Relaxed structures from a DFT study of Ru(EtCp)2 adsorbed on Ru(0001) precovered with 3.8 NH per nm²

They can include metastable forms and reference structures, such as a clean host or a free molecule. Learned potentials proposed many of the starting structures, and made any amorphous part.

A slab (C14H24N6Ru101), relaxed in rev-vdW-DF2 with the first 50 atoms held:
145
Lattice="13.5531 0 0 -6.7765 11.7373 0 0 0 27.5" pbc="T T F"
Ru 0 1.565 6
Ru 2.711 1.565 6
Ru 5.421 1.565 6
Ru 8.132 1.565 6
Ru 10.842 1.565 6
Ru -1.355 3.912 6
Ru 1.355 3.912 6
Ru 4.066 3.912 6
Ru 6.777 3.912 6
Ru 9.487 3.912 6
Ru -2.711 6.26 6
Ru 0 6.26 6
Ru 2.711 6.26 6
Ru 5.421 6.26 6
Ru 8.132 6.26 6
Ru -4.066 8.607 6
Ru -1.355 8.607 6
Ru 1.355 8.607 6
Ru 4.066 8.607 6
Ru 6.776 8.607 6
Ru -5.421 10.955 6
Ru -2.711 10.955 6
Ru 0 10.955 6
Ru 2.711 10.955 6
Ru 5.421 10.955 6
Ru 1.355 0.782 8.138
Ru 4.066 0.782 8.138
Ru 6.777 0.782 8.138
Ru 9.487 0.782 8.138
Ru 12.198 0.782 8.138
Ru 0 3.13 8.138
Ru 2.711 3.13 8.138
Ru 5.421 3.13 8.138
Ru 8.132 3.13 8.138
Ru 10.843 3.13 8.138
Ru -1.355 5.477 8.138
Ru 1.355 5.477 8.138
Ru 4.066 5.477 8.138
Ru 6.777 5.477 8.138
Ru 9.487 5.477 8.138
Ru -2.711 7.825 8.138
Ru 0 7.825 8.138
Ru 2.711 7.825 8.138
Ru 5.421 7.825 8.138
Ru 8.132 7.825 8.138
Ru -4.066 10.172 8.138
Ru -1.355 10.172 8.138
Ru 1.355 10.172 8.138
Ru 4.066 10.172 8.138
Ru 6.777 10.172 8.138
Ru 1.348 8.599 10.241
Ru 0.001 1.558 10.276
Ru 2.719 1.575 10.264
Ru 5.419 1.569 10.266
Ru 8.124 1.586 10.28
Ru 10.855 1.567 10.27
Ru -1.364 3.897 10.268
Ru 1.355 3.906 10.269
Ru 4.069 3.902 10.28
Ru 6.78 3.9 10.252
Ru 9.487 3.902 10.257
Ru -2.712 6.264 10.293
Ru 0.014 6.287 10.294
Ru 2.712 6.263 10.276
Ru 5.424 6.264 10.277
Ru 8.141 6.26 10.304
Ru -4.058 8.593 10.29
Ru -1.346 8.603 10.254
Ru 4.068 8.607 10.298
Ru 6.782 8.615 10.254
Ru -0.003 10.939 10.286
Ru 2.71 10.941 10.273
Ru -5.441 10.95 10.294
Ru -2.705 10.954 10.273
Ru 5.439 10.958 10.258
Ru 6.785 0.723 12.336
Ru 1.413 0.781 12.33
Ru 4.073 0.775 12.342
Ru 9.431 0.771 12.319
Ru 2.753 3.114 12.328
Ru -1.319 5.474 12.341
Ru 4.048 5.522 12.33
Ru -4.08 10.218 12.326
Ru 12.187 0.846 12.394
Ru -0.008 3.101 12.356
Ru 5.355 3.096 12.414
Ru 10.87 3.089 12.378
Ru 1.381 5.444 12.36
Ru 6.743 5.482 12.384
Ru 9.518 5.554 12.426
Ru 5.375 7.748 12.416
Ru -2.783 7.787 12.42
Ru 2.793 7.804 12.403
Ru 8.201 7.774 12.419
Ru 4.037 10.194 12.386
Ru -1.391 10.272 12.413
Ru 1.4 10.27 12.411
Ru 8.14 3.099 12.477
Ru 0.005 7.842 12.453
Ru 6.804 10.192 12.486
N 6.694 3.907 13.64
N 9.58 3.938 13.643
N 6.799 8.515 13.626
N -1.446 8.658 13.616
N 1.456 8.657 13.619
N 5.369 11.033 13.644
C -0.109 4.762 14.324
H -1.06 5.383 14.33
H -1.459 8.725 14.64
H 1.469 8.769 14.64
H -0.965 2.683 14.729
C -0.098 3.344 14.738
H 6.686 3.939 14.665
H 9.565 3.952 14.668
H 6.777 8.47 14.65
H 5.317 11.012 14.669
C 1.187 5.317 14.77
H 1.454 6.372 14.794
H 1.675 1.055 14.855
C 1.172 3.044 15.366
C 1.947 4.247 15.371
H 2.967 4.347 15.735
C 1.596 1.671 15.783
H 3.744 1.967 15.866
H 11.013 2.369 16.143
H 0.79 1.206 16.377
C 2.929 1.616 16.518
Ru 0.122 4.57 16.549
H 10.115 4.687 16.678
H 3.166 0.584 16.812
H 9.379 2.286 16.833
C 10.421 2.565 17.049
H -1.784 6.688 17.271
H 2.914 2.239 17.427
C 10.514 4.032 17.472
C -1.206 5.872 17.702
H 10.784 1.894 17.842
C -1.663 4.516 17.829
C 0.124 5.963 18.228
H 9.859 4.195 18.348
H 0.736 6.86 18.276
C -0.597 3.767 18.438
H -0.618 2.706 18.677
C 0.503 4.657 18.682
H 1.453 4.389 19.136

A slab (C14H24N6Ru101), relaxed in rev-vdW-DF2 with the first 50 atoms held:
145
Lattice="13.5531 0 0 -6.7765 11.7373 0 0 0 27.5" pbc="T T F"
Ru 0 1.565 6
Ru 2.711 1.565 6
Ru 5.421 1.565 6
Ru 8.132 1.565 6
Ru 10.842 1.565 6
Ru -1.355 3.912 6
Ru 1.355 3.912 6
Ru 4.066 3.912 6
Ru 6.777 3.912 6
Ru 9.487 3.912 6
Ru -2.711 6.26 6
Ru 0 6.26 6
Ru 2.711 6.26 6
Ru 5.421 6.26 6
Ru 8.132 6.26 6
Ru -4.066 8.607 6
Ru -1.355 8.607 6
Ru 1.355 8.607 6
Ru 4.066 8.607 6
Ru 6.776 8.607 6
Ru -5.421 10.955 6
Ru -2.711 10.955 6
Ru 0 10.955 6
Ru 2.711 10.955 6
Ru 5.421 10.955 6
Ru 1.355 0.782 8.138
Ru 4.066 0.782 8.138
Ru 6.777 0.782 8.138
Ru 9.487 0.782 8.138
Ru 12.198 0.782 8.138
Ru 0 3.13 8.138
Ru 2.711 3.13 8.138
Ru 5.421 3.13 8.138
Ru 8.132 3.13 8.138
Ru 10.843 3.13 8.138
Ru -1.355 5.477 8.138
Ru 1.355 5.477 8.138
Ru 4.066 5.477 8.138
Ru 6.777 5.477 8.138
Ru 9.487 5.477 8.138
Ru -2.711 7.825 8.138
Ru 0 7.825 8.138
Ru 2.711 7.825 8.138
Ru 5.421 7.825 8.138
Ru 8.132 7.825 8.138
Ru -4.066 10.172 8.138
Ru -1.355 10.172 8.138
Ru 1.355 10.172 8.138
Ru 4.066 10.172 8.138
Ru 6.777 10.172 8.138
Ru -1.356 3.91 10.247
Ru 6.777 3.895 10.247
Ru -1.354 8.612 10.227
Ru 4.067 8.613 10.233
Ru -5.421 10.952 10.242
Ru 0.012 1.571 10.294
Ru 2.707 1.566 10.287
Ru 5.424 1.589 10.292
Ru 8.14 1.573 10.263
Ru 10.844 1.579 10.284
Ru 1.358 3.894 10.296
Ru 4.08 3.903 10.262
Ru 9.492 3.898 10.28
Ru -2.69 6.271 10.284
Ru -0.011 6.273 10.287
Ru 2.721 6.278 10.282
Ru 5.424 6.261 10.295
Ru 8.123 6.255 10.257
Ru -4.051 8.612 10.285
Ru 1.36 8.604 10.32
Ru 6.765 8.605 10.278
Ru -2.709 10.936 10.28
Ru -0.015 10.94 10.279
Ru 5.423 10.934 10.282
Ru 2.727 10.952 10.29
Ru 12.165 0.738 12.322
Ru 4.12 0.752 12.328
Ru 1.36 5.541 12.329
Ru 9.5 5.535 12.317
Ru 8.134 7.762 12.33
Ru 6.762 0.743 12.357
Ru 9.525 0.796 12.367
Ru 1.356 0.859 12.416
Ru 0.07 3.086 12.425
Ru 2.637 3.086 12.422
Ru 8.193 3.133 12.382
Ru 10.785 3.108 12.405
Ru -1.352 5.481 12.386
Ru 4.039 5.482 12.38
Ru 6.807 5.567 12.414
Ru -2.785 7.784 12.409
Ru 0.062 7.766 12.423
Ru 2.645 7.765 12.426
Ru 5.492 7.785 12.41
Ru -4.061 10.174 12.386
Ru -1.401 10.228 12.399
Ru 1.353 10.192 12.363
Ru 4.102 10.222 12.399
Ru 6.777 10.168 12.39
Ru 5.425 3.105 12.487
N -1.348 3.887 13.606
N 3.971 3.922 13.647
N 6.875 3.957 13.63
N -1.373 8.597 13.586
N 4.072 8.594 13.581
N -5.418 10.986 13.626
C 7.901 0.092 14.306
H 6.91 0.686 14.277
H -1.327 3.911 14.631
H -1.462 8.543 14.608
H 4.1 8.577 14.606
H 9.362 1.797 14.731
H 3.941 3.967 14.672
H 6.887 4.036 14.654
H -5.409 10.988 14.652
C 9.135 0.734 14.815
H 0.309 9.759 14.83
C 1.132 10.464 14.874
H 3.2 1.094 15.446
H 5.177 11.281 15.383
H -2.281 11.624 15.429
H 11.599 1.991 15.48
C 2.332 10.306 15.646
C 3.096 11.513 15.604
H 5.362 2.255 15.666
C 3.991 0.637 16.06
C 4.481 11.695 16.142
H 2.623 9.389 16.157
C 11.636 1.411 16.415
Ru 7.919 0.168 16.542
C 4.973 1.703 16.542
H 12.66 1.481 16.809
H 3.513 0.117 16.905
H 4.599 11.079 17.05
H 10.948 1.874 17.139
H 4.435 2.446 17.161
C 6.129 1.175 17.343
H 7.527 2.94 17.402
C 7.312 1.914 17.696
H -1.243 10.802 17.854
C -0.519 11.608 17.935
C 8.154 1.08 18.503
C 0.724 11.547 18.647
H 9.111 1.36 18.935
H 1.099 10.694 19.206

A slab (C14H24N6Ru101), relaxed in rev-vdW-DF2 with the first 50 atoms held:
145
Lattice="13.5531 0 0 -6.7765 11.7373 0 0 0 27.5" pbc="T T F"
Ru 0 1.565 6
Ru 2.711 1.565 6
Ru 5.421 1.565 6
Ru 8.132 1.565 6
Ru 10.842 1.565 6
Ru -1.355 3.912 6
Ru 1.355 3.912 6
Ru 4.066 3.912 6
Ru 6.777 3.912 6
Ru 9.487 3.912 6
Ru -2.711 6.26 6
Ru 0 6.26 6
Ru 2.711 6.26 6
Ru 5.421 6.26 6
Ru 8.132 6.26 6
Ru -4.066 8.607 6
Ru -1.355 8.607 6
Ru 1.355 8.607 6
Ru 4.066 8.607 6
Ru 6.776 8.607 6
Ru -5.421 10.955 6
Ru -2.711 10.955 6
Ru 0 10.955 6
Ru 2.711 10.955 6
Ru 5.421 10.955 6
Ru 1.355 0.782 8.138
Ru 4.066 0.782 8.138
Ru 6.777 0.782 8.138
Ru 9.487 0.782 8.138
Ru 12.198 0.782 8.138
Ru 0 3.13 8.138
Ru 2.711 3.13 8.138
Ru 5.421 3.13 8.138
Ru 8.132 3.13 8.138
Ru 10.843 3.13 8.138
Ru -1.355 5.477 8.138
Ru 1.355 5.477 8.138
Ru 4.066 5.477 8.138
Ru 6.777 5.477 8.138
Ru 9.487 5.477 8.138
Ru -2.711 7.825 8.138
Ru 0 7.825 8.138
Ru 2.711 7.825 8.138
Ru 5.421 7.825 8.138
Ru 8.132 7.825 8.138
Ru -4.066 10.172 8.138
Ru -1.355 10.172 8.138
Ru 1.355 10.172 8.138
Ru 4.066 10.172 8.138
Ru 6.777 10.172 8.138
Ru 6.779 3.902 10.247
Ru 0 1.56 10.278
Ru 2.712 1.574 10.261
Ru 5.426 1.572 10.263
Ru 8.115 1.584 10.301
Ru 10.862 1.567 10.274
Ru -1.363 3.893 10.271
Ru 1.357 3.912 10.274
Ru 4.067 3.905 10.276
Ru 9.491 3.903 10.255
Ru -2.713 6.268 10.298
Ru 0.016 6.269 10.271
Ru 2.709 6.258 10.271
Ru 5.423 6.263 10.281
Ru 8.141 6.26 10.304
Ru -4.06 8.596 10.282
Ru -1.346 8.614 10.259
Ru 1.351 8.608 10.271
Ru 4.075 8.61 10.285
Ru 6.777 8.617 10.255
Ru -5.439 10.946 10.293
Ru -2.696 10.943 10.287
Ru 2.714 10.944 10.281
Ru -0.014 10.955 10.252
Ru 5.44 10.956 10.257
Ru 1.413 0.768 12.331
Ru 4.027 0.796 12.33
Ru 9.482 0.797 12.312
Ru 2.752 3.105 12.324
Ru -1.325 5.465 12.334
Ru 4.048 5.514 12.327
Ru 2.723 7.851 12.334
Ru -4.061 10.219 12.331
Ru 6.777 0.792 12.383
Ru 12.187 0.844 12.397
Ru -0.005 3.098 12.36
Ru 5.365 3.092 12.411
Ru 10.87 3.086 12.384
Ru 1.384 5.484 12.364
Ru 6.741 5.485 12.387
Ru 9.516 5.556 12.423
Ru 5.374 7.748 12.412
Ru -2.78 7.785 12.424
Ru 0.035 7.803 12.378
Ru 8.202 7.774 12.419
Ru 3.97 10.144 12.413
Ru 1.442 10.158 12.416
Ru 8.124 3.098 12.485
Ru -1.375 10.195 12.488
Ru 6.798 10.188 12.479
N 9.569 3.941 13.637
N -1.372 8.519 13.636
N 6.796 8.514 13.623
N 0.084 11.001 13.65
N 5.333 11.012 13.62
N 6.686 3.919 13.652
H -1.061 5.389 14.347
C -0.112 4.775 14.357
H 6.77 8.473 14.648
H 5.276 10.988 14.645
H 6.68 3.945 14.678
H 9.547 3.965 14.662
H -1.362 8.524 14.662
H 0.126 10.998 14.675
H -0.955 2.697 14.778
C -0.091 3.362 14.77
C 1.191 5.338 14.765
H 1.446 6.398 14.785
H 1.645 1.062 14.858
C 1.97 4.269 15.347
C 1.195 3.064 15.366
H 3.78 1.968 15.73
H 3 4.369 15.682
C 1.628 1.692 15.779
H 10.866 2.694 16.215
H 0.855 1.245 16.428
C 3.002 1.633 16.435
Ru 0.185 4.6 16.574
H 3.245 0.602 16.728
H 10.248 5.125 16.665
H 9.202 2.85 16.827
C 10.262 2.992 17.085
H 3.048 2.267 17.335
H -1.424 6.922 17.38
C 10.538 4.443 17.483
C -0.959 6.022 17.78
H 10.492 2.298 17.906
C -1.592 4.734 17.863
H 9.892 4.711 18.34
C 0.373 5.919 18.299
C -0.632 3.831 18.441
H 1.099 6.725 18.368
H -0.792 2.774 18.642
C 0.575 4.559 18.707
H 1.484 4.151 19.143

A slab (C14H24N6Ru101), relaxed in rev-vdW-DF2 with the first 50 atoms held:
145
Lattice="13.5531 0 0 -6.7765 11.7373 0 0 0 27.5" pbc="T T F"
Ru 0 1.565 6
Ru 2.711 1.565 6
Ru 5.421 1.565 6
Ru 8.132 1.565 6
Ru 10.842 1.565 6
Ru -1.355 3.912 6
Ru 1.355 3.912 6
Ru 4.066 3.912 6
Ru 6.777 3.912 6
Ru 9.487 3.912 6
Ru -2.711 6.26 6
Ru 0 6.26 6
Ru 2.711 6.26 6
Ru 5.421 6.26 6
Ru 8.132 6.26 6
Ru -4.066 8.607 6
Ru -1.355 8.607 6
Ru 1.355 8.607 6
Ru 4.066 8.607 6
Ru 6.776 8.607 6
Ru -5.421 10.955 6
Ru -2.711 10.955 6
Ru 0 10.955 6
Ru 2.711 10.955 6
Ru 5.421 10.955 6
Ru 1.355 0.782 8.138
Ru 4.066 0.782 8.138
Ru 6.777 0.782 8.138
Ru 9.487 0.782 8.138
Ru 12.198 0.782 8.138
Ru 0 3.13 8.138
Ru 2.711 3.13 8.138
Ru 5.421 3.13 8.138
Ru 8.132 3.13 8.138
Ru 10.843 3.13 8.138
Ru -1.355 5.477 8.138
Ru 1.355 5.477 8.138
Ru 4.066 5.477 8.138
Ru 6.777 5.477 8.138
Ru 9.487 5.477 8.138
Ru -2.711 7.825 8.138
Ru 0 7.825 8.138
Ru 2.711 7.825 8.138
Ru 5.421 7.825 8.138
Ru 8.132 7.825 8.138
Ru -4.066 10.172 8.138
Ru -1.355 10.172 8.138
Ru 1.355 10.172 8.138
Ru 4.066 10.172 8.138
Ru 6.777 10.172 8.138
Ru 5.42 1.567 10.226
Ru 9.49 3.911 10.243
Ru 1.353 8.595 10.242
Ru -0.003 1.562 10.28
Ru 2.73 1.571 10.283
Ru 8.113 1.568 10.28
Ru 10.855 1.571 10.279
Ru -1.365 3.895 10.269
Ru 1.349 3.908 10.267
Ru 4.074 3.901 10.284
Ru 6.773 3.889 10.293
Ru -2.717 6.258 10.295
Ru 0.013 6.289 10.29
Ru 2.72 6.261 10.28
Ru 5.416 6.267 10.269
Ru 8.15 6.266 10.296
Ru -4.061 8.589 10.289
Ru -1.347 8.599 10.257
Ru 4.07 8.602 10.296
Ru 6.784 8.616 10.258
Ru 2.708 10.942 10.266
Ru -5.443 10.951 10.285
Ru -2.7 10.973 10.283
Ru -0.003 10.958 10.3
Ru 5.439 10.956 10.257
Ru 1.42 0.783 12.332
Ru 9.432 0.751 12.32
Ru 2.699 3.137 12.321
Ru 6.731 5.44 12.328
Ru -1.317 5.471 12.344
Ru 4.107 5.482 12.34
Ru -4.078 10.226 12.326
Ru 3.99 0.723 12.424
Ru 6.848 0.739 12.416
Ru 12.182 0.85 12.401
Ru -0.011 3.099 12.36
Ru 8.132 3.125 12.385
Ru 10.873 3.084 12.386
Ru 5.426 3.212 12.427
Ru 1.379 5.451 12.352
Ru 9.488 5.551 12.423
Ru -2.777 7.786 12.418
Ru 2.781 7.809 12.399
Ru 5.361 7.753 12.418
Ru 8.205 7.778 12.421
Ru -1.39 10.19 12.385
Ru 4.043 10.193 12.378
Ru 1.395 10.259 12.41
Ru 0.003 7.832 12.457
Ru 6.804 10.189 12.481
N 5.414 1.558 13.572
N 9.509 3.923 13.61
N 6.793 8.507 13.621
N -1.441 8.619 13.646
N 1.446 8.648 13.629
N 5.37 11.028 13.643
C -0.124 4.775 14.342
H -1.067 5.408 14.333
H 5.433 1.538 14.598
H 9.477 3.911 14.634
H 6.768 8.466 14.646
C 1.189 5.323 14.746
H 1.472 6.374 14.739
H -1.451 8.671 14.671
H 1.446 8.752 14.651
H 5.321 11.01 14.668
H -1.002 2.722 14.809
C -0.129 3.373 14.796
H 1.699 1.084 14.937
C 1.147 3.069 15.407
C 1.945 4.257 15.359
H 2.974 4.353 15.7
C 1.555 1.701 15.854
H 3.682 2.064 16.103
H 10.684 2.903 16.288
H 0.717 1.234 16.4
H 10.312 5.429 16.456
Ru 0.157 4.658 16.564
C 2.835 1.662 16.68
H 9.011 3.312 16.752
H 3.084 0.628 16.959
C 10.062 3.359 17.073
C 10.482 4.803 17.35
H -1.248 7.124 17.309
H 2.739 2.257 17.601
C -0.887 6.185 17.726
C -1.644 4.965 17.788
H 10.151 2.734 17.974
H 9.83 5.223 18.137
C 0.408 5.958 18.296
C -0.797 3.977 18.403
H 1.204 6.691 18.397
H -1.065 2.942 18.599
C 0.464 4.586 18.711
H 1.311 4.096 19.184

A slab (C14H24N6Ru101), relaxed in rev-vdW-DF2 with the first 50 atoms held:
145
Lattice="13.5531 0 0 -6.7765 11.7373 0 0 0 27.5" pbc="T T F"
Ru 0 1.565 6
Ru 2.711 1.565 6
Ru 5.421 1.565 6
Ru 8.132 1.565 6
Ru 10.842 1.565 6
Ru -1.355 3.912 6
Ru 1.355 3.912 6
Ru 4.066 3.912 6
Ru 6.777 3.912 6
Ru 9.487 3.912 6
Ru -2.711 6.26 6
Ru 0 6.26 6
Ru 2.711 6.26 6
Ru 5.421 6.26 6
Ru 8.132 6.26 6
Ru -4.066 8.607 6
Ru -1.355 8.607 6
Ru 1.355 8.607 6
Ru 4.066 8.607 6
Ru 6.776 8.607 6
Ru -5.421 10.955 6
Ru -2.711 10.955 6
Ru 0 10.955 6
Ru 2.711 10.955 6
Ru 5.421 10.955 6
Ru 1.355 0.782 8.138
Ru 4.066 0.782 8.138
Ru 6.777 0.782 8.138
Ru 9.487 0.782 8.138
Ru 12.198 0.782 8.138
Ru 0 3.13 8.138
Ru 2.711 3.13 8.138
Ru 5.421 3.13 8.138
Ru 8.132 3.13 8.138
Ru 10.843 3.13 8.138
Ru -1.355 5.477 8.138
Ru 1.355 5.477 8.138
Ru 4.066 5.477 8.138
Ru 6.777 5.477 8.138
Ru 9.487 5.477 8.138
Ru -2.711 7.825 8.138
Ru 0 7.825 8.138
Ru 2.711 7.825 8.138
Ru 5.421 7.825 8.138
Ru 8.132 7.825 8.138
Ru -4.066 10.172 8.138
Ru -1.355 10.172 8.138
Ru 1.355 10.172 8.138
Ru 4.066 10.172 8.138
Ru 6.777 10.172 8.138
Ru 2.713 1.563 10.247
Ru 0 6.262 10.247
Ru -0.001 10.954 10.226
Ru 5.423 10.958 10.228
Ru 0 1.543 10.293
Ru 5.425 1.543 10.294
Ru 8.119 1.554 10.28
Ru 10.861 1.56 10.282
Ru -1.36 3.927 10.271
Ru 1.367 3.921 10.294
Ru 4.058 3.917 10.283
Ru 6.786 3.936 10.282
Ru 9.494 3.919 10.271
Ru -2.71 6.244 10.299
Ru 2.712 6.241 10.295
Ru 8.129 6.244 10.251
Ru 5.432 6.25 10.26
Ru -4.074 8.601 10.261
Ru -1.334 8.62 10.292
Ru 1.342 8.62 10.289
Ru 4.076 8.625 10.279
Ru 6.781 8.61 10.297
Ru 2.711 10.949 10.301
Ru -5.434 10.953 10.278
Ru -2.691 10.96 10.288
Ru 9.49 0.832 12.324
Ru -0.049 3.095 12.326
Ru 5.486 3.114 12.33
Ru 8.124 3.076 12.336
Ru 10.853 3.131 12.347
Ru -2.699 7.887 12.325
Ru 2.714 7.89 12.329
Ru -4.062 10.112 12.333
Ru 1.357 0.777 12.391
Ru 4.073 0.783 12.392
Ru 6.773 0.884 12.424
Ru 12.208 0.868 12.418
Ru 2.711 3.21 12.417
Ru -1.426 5.43 12.419
Ru 1.428 5.433 12.424
Ru 3.994 5.438 12.424
Ru 9.561 5.439 12.416
Ru 0.002 7.825 12.394
Ru 5.394 7.827 12.376
Ru 8.161 7.92 12.413
Ru -1.424 10.14 12.419
Ru 1.431 10.124 12.422
Ru 3.994 10.124 12.415
Ru 6.846 10.14 12.409
Ru 6.775 5.447 12.483
N 2.712 1.604 13.623
N -0.001 6.217 13.6
N 5.331 6.272 13.649
N 8.225 6.3 13.613
N 0.008 10.97 13.566
N 5.416 10.959 13.556
H 2.722 1.613 14.649
H -0.006 6.205 14.626
H 8.239 6.344 14.639
H 0.006 10.978 14.592
H 5.412 10.951 14.6
H 5.311 6.321 14.675
H 10.87 0.997 15.248
H 4.182 8.878 15.289
H 6.887 9.107 15.319
H -0.024 1.201 15.619
H 8.54 0.678 15.691
C 11.377 0.938 16.211
C 4.807 8.949 16.18
C 6.238 9.071 16.196
C 12.793 1.056 16.409
H 2.065 10.799 16.369
C 8.467 0.07 16.607
H 7.403 0 16.878
Ru 5.349 10.836 17.169
C 10.744 0.775 17.488
C 4.355 8.927 17.538
C 6.66 9.125 17.564
C 9.269 0.692 17.752
C -0.506 0.972 17.816
H 8.889 1.712 17.946
H 3.321 8.833 17.867
H 7.689 9.218 17.904
H 0.468 1.034 18.295
C 5.497 9.036 18.406
C 11.786 0.802 18.479
H 9.106 0.123 18.682
H 11.634 0.712 19.553
C 5.464 8.967 19.905
H 5.477 7.903 20.206
H 7.586 9.265 20.33
H 4.498 9.368 20.255
H 6.628 10.76 20.32
C 6.612 9.697 20.601
H 6.513 9.629 21.694
